Relaxed crystal structures

SrLa8Ir5 (C2/m), relaxed in r2SCAN:
{"group": "C2/m", "cell": {"a": 21.924, "b": 4.277, "c": 10.386, "beta": 103.77}, "sites": [["Sr", "2a", 0, 0, 0], ["La", "4i", 0.0727, 0, 0.6536], ["La", "4i", 0.2569, 0, 0.338], ["La", "4i", 0.3214, 0, 0.0135], ["La", "4i", 0.403, 0, 0.6408], ["Ir", "2d", 0, 0.5, 0.5], ["Ir", "4i", 0.1665, 0, 0.5073], ["Ir", "4i", 0.2027, 0, 0.8205]]}

SrIr4Ge6 (I-42m), relaxed in r2SCAN:
{"group": "I-42m", "cell": {"a": 6.663, "c": 8.979}, "sites": [["Sr", "2a", 0, 0, 0], ["Ir", "8i", 0.1782, 0.1782, 0.4119], ["Ge", "4c", 0, 0.5, 0], ["Ge", "8i", 0.1718, 0.1718, 0.6954]]}

Ir4CuB3 (Pmmm), relaxed in r2SCAN:
{"group": "Pmmm", "cell": {"a": 2.793, "b": 2.825, "c": 22.863}, "sites": [["Ir", "2q", 0, 0, 0.3083], ["Ir", "2r", 0, 0.5, 0.4196], ["Ir", "2s", 0.5, 0, 0.1956], ["Ir", "2t", 0.5, 0.5, 0.0818], ["Cu", "1a", 0, 0, 0], ["Cu", "1d", 0.5, 0, 0.5], ["B", "2q", 0, 0, 0.119], ["B", "2r", 0, 0.5, 0.2398], ["B", "2s", 0.5, 0, 0.3797]]}

Y3Ir3Al (Cmcm), relaxed in r2SCAN:
{"group": "Cmcm", "cell": {"a": 4.09, "b": 10.282, "c": 13.738}, "sites": [["Y", "4c", 0, 0.0137, 0.25], ["Y", "8f", 0, 0.2949, 0.106], ["Ir", "4c", 0, 0.7285, 0.25], ["Ir", "8f", 0, 0.4154, 0.5878], ["Al", "4a", 0, 0, 0]]}
